Relaxed structures from a DFT study of the reaction Cl* + H* → HCl(g) (recombinative desorption) at the two atoms of one dimer (Si-Cl and Si-H) on otherwise clean Si(001)-2×1, strained by +1.5% in its plane

They can include metastable forms and reference structures, such as a clean host or a free molecule. Learned potentials proposed many of the starting structures, and made any amorphous part.

A slab (ClH33Si112), relaxed in r2SCAN+rVV10 with the first 64 atoms held:
146
Lattice="15.6054 0 0 0 15.6054 0 0 0 22.5" pbc="T T F"
H 1.951 0.807 6
H 5.852 0.807 6
H 9.753 0.807 6
H 13.655 0.807 6
H 1.951 3.094 6
H 5.852 3.094 6
H 9.753 3.094 6
H 13.655 3.094 6
H 1.951 4.708 6
H 5.852 4.708 6
H 9.753 4.708 6
H 13.655 4.708 6
H 1.951 6.996 6
H 5.852 6.996 6
H 9.753 6.996 6
H 13.655 6.996 6
H 1.951 8.61 6
H 5.852 8.61 6
H 9.753 8.61 6
H 13.655 8.61 6
H 1.951 10.897 6
H 5.852 10.897 6
H 9.753 10.897 6
H 13.655 10.897 6
H 1.951 12.511 6
H 5.852 12.511 6
H 9.753 12.511 6
H 13.655 12.511 6
H 1.951 14.798 6
H 5.852 14.798 6
H 9.753 14.798 6
H 13.655 14.798 6
Si 1.951 1.951 6.955
Si 5.852 1.951 6.955
Si 9.753 1.951 6.955
Si 13.655 1.951 6.955
Si 1.951 5.852 6.955
Si 5.852 5.852 6.955
Si 9.753 5.852 6.955
Si 13.655 5.852 6.955
Si 1.951 9.753 6.955
Si 5.852 9.753 6.955
Si 9.753 9.753 6.955
Si 13.655 9.753 6.955
Si 1.951 13.655 6.955
Si 5.852 13.655 6.955
Si 9.753 13.655 6.955
Si 13.655 13.655 6.955
Si 0 1.951 8.3
Si 3.901 1.951 8.3
Si 7.803 1.951 8.3
Si 11.704 1.951 8.3
Si 0 5.852 8.3
Si 3.901 5.852 8.3
Si 7.803 5.852 8.3
Si 11.704 5.852 8.3
Si 0 9.753 8.3
Si 3.901 9.753 8.3
Si 7.803 9.753 8.3
Si 11.704 9.753 8.3
Si 0 13.655 8.3
Si 3.901 13.655 8.3
Si 7.803 13.655 8.3
Si 11.704 13.655 8.3
Si 3.917 0 9.646
Si 7.739 0 9.639
Si 11.717 0 9.645
Si 15.542 0 9.638
Si 3.961 3.899 9.636
Si 7.789 3.901 9.646
Si 11.76 3.903 9.646
Si 15.587 3.901 9.645
Si 3.915 7.803 9.643
Si 7.745 7.803 9.636
Si 11.732 7.803 9.636
Si 15.545 7.803 9.638
Si 3.961 11.706 9.636
Si 7.789 11.705 9.646
Si 11.76 11.702 9.646
Si 15.587 11.704 9.645
Si 1.915 0 10.88
Si 9.717 0 10.881
Si 1.983 3.9 10.879
Si 9.78 3.908 10.899
Si 1.917 7.803 10.881
Si 9.734 7.802 10.863
Si 1.983 11.705 10.879
Si 9.78 11.698 10.899
Si 5.826 0 11.093
Si 13.628 0 11.088
Si 5.875 3.894 11.081
Si 13.68 3.904 11.092
Si 5.828 7.802 11.081
Si 13.635 7.802 11.089
Si 5.875 11.712 11.081
Si 13.68 11.702 11.092
Si 9.749 1.947 12.197
Si 1.951 1.951 12.187
Si 1.952 5.85 12.187
Si 9.788 5.87 12.183
Si 9.788 9.735 12.182
Si 1.952 9.755 12.187
Si 1.951 13.654 12.187
Si 9.749 13.658 12.198
Si 13.659 1.949 12.487
Si 5.853 1.95 12.493
Si 5.837 5.847 12.468
Si 13.653 5.853 12.489
Si 5.837 9.759 12.468
Si 13.653 9.752 12.49
Si 5.853 13.655 12.493
Si 13.659 13.656 12.486
Si 0.119 1.847 13.717
Si 7.918 1.836 13.73
Si 11.593 2.043 13.717
Si 3.783 2.054 13.717
Si 3.783 5.746 13.716
Si 11.582 5.812 13.711
Si 7.916 5.885 13.665
Si 0.117 5.954 13.712
Si 0.117 9.65 13.712
Si 7.915 9.72 13.664
Si 11.581 9.794 13.711
Si 3.783 9.861 13.717
Si 3.783 13.552 13.717
Si 11.593 13.563 13.717
Si 0.119 13.756 13.717
Si 7.917 13.769 13.731
Si 2.902 0 14.442
Si 1 3.902 14.44
Si 8.84 3.871 14.434
Si 2.909 7.803 14.441
Si 1 11.702 14.441
Si 8.839 11.734 14.434
Si 10.703 0 14.453
Si 8.614 7.803 14.875
Si 11.027 7.803 14.881
Si 0.674 -0.001 15.133
Si 3.229 3.9 15.135
Si 11.054 3.921 15.08
Si 0.68 7.802 15.125
Si 3.23 11.706 15.136
Si 11.054 11.684 15.079
Si 8.473 0 15.153
H 11.476 7.803 16.303
Cl 7.834 7.802 16.802

A slab (ClH33Si112), relaxed in r2SCAN+rVV10 with the first 64 atoms held:
146
Lattice="15.6054 0 0 0 15.6054 0 0 0 25" pbc="T T F"
H 1.951 0.807 6
H 5.852 0.807 6
H 9.753 0.807 6
H 13.655 0.807 6
H 1.951 3.094 6
H 5.852 3.094 6
H 9.753 3.094 6
H 13.655 3.094 6
H 1.951 4.708 6
H 5.852 4.708 6
H 9.753 4.708 6
H 13.655 4.708 6
H 1.951 6.996 6
H 5.852 6.996 6
H 9.753 6.996 6
H 13.655 6.996 6
H 1.951 8.61 6
H 5.852 8.61 6
H 9.753 8.61 6
H 13.655 8.61 6
H 1.951 10.897 6
H 5.852 10.897 6
H 9.753 10.897 6
H 13.655 10.897 6
H 1.951 12.511 6
H 5.852 12.511 6
H 9.753 12.511 6
H 13.655 12.511 6
H 1.951 14.798 6
H 5.852 14.798 6
H 9.753 14.798 6
H 13.655 14.798 6
Si 1.951 1.951 6.955
Si 5.852 1.951 6.955
Si 9.753 1.951 6.955
Si 13.655 1.951 6.955
Si 1.951 5.852 6.955
Si 5.852 5.852 6.955
Si 9.753 5.852 6.955
Si 13.655 5.852 6.955
Si 1.951 9.753 6.955
Si 5.852 9.753 6.955
Si 9.753 9.753 6.955
Si 13.655 9.753 6.955
Si 1.951 13.655 6.955
Si 5.852 13.655 6.955
Si 9.753 13.655 6.955
Si 13.655 13.655 6.955
Si 0 1.951 8.3
Si 3.901 1.951 8.3
Si 7.803 1.951 8.3
Si 11.704 1.951 8.3
Si 0 5.852 8.3
Si 3.901 5.852 8.3
Si 7.803 5.852 8.3
Si 11.704 5.852 8.3
Si 0 9.753 8.3
Si 3.901 9.753 8.3
Si 7.803 9.753 8.3
Si 11.704 9.753 8.3
Si 0 13.655 8.3
Si 3.901 13.655 8.3
Si 7.803 13.655 8.3
Si 11.704 13.655 8.3
Si 3.917 0 9.646
Si 7.738 0 9.639
Si 11.717 0 9.645
Si 15.542 0 9.638
Si 3.961 3.899 9.636
Si 7.789 3.901 9.646
Si 11.761 3.903 9.646
Si 15.588 3.901 9.645
Si 3.915 7.803 9.643
Si 7.745 7.803 9.636
Si 11.731 7.803 9.636
Si 15.544 7.803 9.638
Si 3.961 11.706 9.636
Si 7.789 11.705 9.646
Si 11.761 11.702 9.646
Si 15.587 11.704 9.645
Si 1.915 0 10.88
Si 9.717 0 10.881
Si 1.983 3.901 10.878
Si 9.78 3.908 10.898
Si 1.917 7.803 10.881
Si 9.733 7.803 10.863
Si 1.983 11.705 10.878
Si 9.78 11.698 10.898
Si 5.825 0 11.094
Si 13.628 0 11.088
Si 5.875 3.893 11.082
Si 13.681 3.904 11.092
Si 5.827 7.802 11.082
Si 13.635 7.802 11.089
Si 5.875 11.712 11.082
Si 13.681 11.702 11.092
Si 9.751 1.947 12.196
Si 1.952 1.951 12.186
Si 1.951 5.85 12.188
Si 9.788 5.87 12.183
Si 9.789 9.736 12.182
Si 1.951 9.755 12.187
Si 1.951 13.654 12.187
Si 9.752 13.659 12.197
Si 13.659 1.949 12.487
Si 5.853 1.95 12.494
Si 5.836 5.846 12.469
Si 13.652 5.853 12.49
Si 5.836 9.76 12.469
Si 13.653 9.752 12.49
Si 5.853 13.655 12.494
Si 13.659 13.656 12.487
Si 0.121 1.844 13.717
Si 7.92 1.835 13.73
Si 11.593 2.045 13.717
Si 3.782 2.055 13.718
Si 3.781 5.744 13.717
Si 11.581 5.811 13.713
Si 7.916 5.885 13.665
Si 0.117 5.955 13.713
Si 0.118 9.649 13.713
Si 7.916 9.72 13.664
Si 11.581 9.795 13.712
Si 3.781 9.863 13.717
Si 3.782 13.549 13.718
Si 11.594 13.561 13.718
Si 0.121 13.758 13.717
Si 7.92 13.77 13.73
Si 2.901 -0.001 14.441
Si 0.999 3.902 14.44
Si 8.844 3.871 14.433
Si 2.909 7.803 14.44
Si 1.001 11.702 14.44
Si 8.844 11.734 14.432
Si 10.705 0 14.452
Si 8.616 7.803 14.874
Si 11.029 7.803 14.881
Si 0.675 -0.001 15.138
Si 3.227 3.9 15.139
Si 11.057 3.921 15.087
Si 0.68 7.802 15.128
Si 3.229 11.706 15.143
Si 11.058 11.684 15.087
Si 8.476 0 15.153
H 11.478 7.803 16.304
Cl 7.833 7.803 16.8

A slab (H32Si112), relaxed in r2SCAN+rVV10 with the first 64 atoms held:
144
Lattice="15.6054 0 0 0 15.6054 0 0 0 25" pbc="T T F"
H 1.951 0.807 6
H 5.852 0.807 6
H 9.753 0.807 6
H 13.655 0.807 6
H 1.951 3.094 6
H 5.852 3.094 6
H 9.753 3.094 6
H 13.655 3.094 6
H 1.951 4.708 6
H 5.852 4.708 6
H 9.753 4.708 6
H 13.655 4.708 6
H 1.951 6.996 6
H 5.852 6.996 6
H 9.753 6.996 6
H 13.655 6.996 6
H 1.951 8.61 6
H 5.852 8.61 6
H 9.753 8.61 6
H 13.655 8.61 6
H 1.951 10.897 6
H 5.852 10.897 6
H 9.753 10.897 6
H 13.655 10.897 6
H 1.951 12.511 6
H 5.852 12.511 6
H 9.753 12.511 6
H 13.655 12.511 6
H 1.951 14.798 6
H 5.852 14.798 6
H 9.753 14.798 6
H 13.655 14.798 6
Si 1.951 1.951 6.955
Si 5.852 1.951 6.955
Si 9.753 1.951 6.955
Si 13.655 1.951 6.955
Si 1.951 5.852 6.955
Si 5.852 5.852 6.955
Si 9.753 5.852 6.955
Si 13.655 5.852 6.955
Si 1.951 9.753 6.955
Si 5.852 9.753 6.955
Si 9.753 9.753 6.955
Si 13.655 9.753 6.955
Si 1.951 13.655 6.955
Si 5.852 13.655 6.955
Si 9.753 13.655 6.955
Si 13.655 13.655 6.955
Si 0 1.951 8.3
Si 3.901 1.951 8.3
Si 7.803 1.951 8.3
Si 11.704 1.951 8.3
Si 0 5.852 8.3
Si 3.901 5.852 8.3
Si 7.803 5.852 8.3
Si 11.704 5.852 8.3
Si 0 9.753 8.3
Si 3.901 9.753 8.3
Si 7.803 9.753 8.3
Si 11.704 9.753 8.3
Si 0 13.655 8.3
Si 3.901 13.655 8.3
Si 7.803 13.655 8.3
Si 11.704 13.655 8.3
Si 3.917 0 9.646
Si 7.739 0 9.64
Si 11.716 0 9.647
Si 15.544 0 9.636
Si 3.959 3.899 9.634
Si 7.785 3.897 9.64
Si 11.758 3.901 9.645
Si 15.584 3.901 9.644
Si 3.919 7.803 9.644
Si 7.763 7.803 9.646
Si 11.732 7.802 9.642
Si 15.545 7.803 9.638
Si 3.958 11.707 9.635
Si 7.785 11.708 9.64
Si 11.757 11.704 9.645
Si 15.584 11.704 9.646
Si 1.916 0.001 10.88
Si 9.715 0 10.885
Si 1.98 3.901 10.875
Si 9.772 3.886 10.891
Si 1.92 7.803 10.88
Si 9.748 7.801 10.897
Si 1.981 11.706 10.878
Si 9.772 11.718 10.89
Si 5.826 0 11.092
Si 13.631 0 11.084
Si 5.875 3.889 11.075
Si 13.677 3.905 11.094
Si 5.837 7.802 11.079
Si 13.637 7.802 11.092
Si 5.874 11.716 11.076
Si 13.677 11.7 11.095
Si 9.752 1.94 12.199
Si 1.954 1.953 12.185
Si 1.952 5.85 12.184
Si 9.804 5.842 12.192
Si 1.952 9.755 12.184
Si 9.806 9.762 12.19
Si 1.953 13.655 12.187
Si 9.751 13.665 12.198
Si 13.661 1.947 12.482
Si 5.854 1.95 12.493
Si 5.832 5.842 12.459
Si 13.65 5.854 12.495
Si 5.832 9.763 12.459
Si 13.651 9.751 12.495
Si 5.855 13.655 12.492
Si 13.661 13.659 12.481
Si 7.917 1.824 13.736
Si 0.122 1.851 13.713
Si 11.599 2.035 13.712
Si 3.785 2.058 13.715
Si 3.782 5.741 13.712
Si 7.9 5.826 13.671
Si 11.587 5.828 13.731
Si 0.119 5.956 13.711
Si 0.119 9.648 13.712
Si 7.902 9.779 13.667
Si 11.587 9.776 13.731
Si 3.782 9.862 13.713
Si 3.786 13.553 13.717
Si 11.599 13.571 13.71
Si 0.12 13.755 13.715
Si 7.917 13.782 13.735
Si 2.91 0.002 14.442
Si 10.702 0 14.44
Si 8.877 3.835 14.42
Si 1.005 3.904 14.438
Si 2.91 7.802 14.432
Si 8.925 7.802 14.385
Si 0.997 11.701 14.441
Si 8.876 11.77 14.418
Si 11.118 7.802 14.978
Si 0.682 0.001 15.121
Si 3.234 3.9 15.142
Si 11.082 3.912 15.078
Si 0.686 7.801 15.126
Si 3.227 11.707 15.131
Si 11.081 11.694 15.075
Si 8.473 0 15.167
